Relaxed surfaces of AcNbO4 (Cc)

Miller indices refer to the conventional cell with roughly a = 4.1 Å, b = 14.6 Å, c = 5.8 Å, beta = 90.2°. A slab's termination, or an adsorbate's site, needn't be the most stable one. Unless it was free, the lattice is the bulk crystal's, which may come from another functional.

A (010) slab (4 Ac, 4 Nb and 16 O atoms), relaxed in r2SCAN:
24
Lattice="4.0555 0 0 -0.0204 5.7854 0 0 0 28.8548" pbc="T T F"
O 2.059 4.363 8.024
O 2.04 1.453 8.436
Ac -0.017 5.735 8.885
Nb 1.99 3.043 9.372
O 0.026 3.203 9.533
O 2.057 5.062 10.455
O 2.078 2.24 11.208
O 0.025 0.432 11.915
Nb 1.949 0.314 12.089
Ac 4.03 2.993 13.089
O 2.017 4.612 13.24
O 2.035 1.494 13.672
O -0.003 4.387 15.183
O -0.001 1.72 15.614
Ac 2.012 0.101 15.766
Nb 3.967 3.207 16.766
O 2.043 3.325 16.94
O 0.04 5.133 17.646
O 0.04 2.169 18.399
O 2.064 0.31 19.322
Nb 4.028 0.15 19.483
Ac 2.021 2.843 19.97
O 0.002 4.346 20.418
O 0.041 1.471 20.83
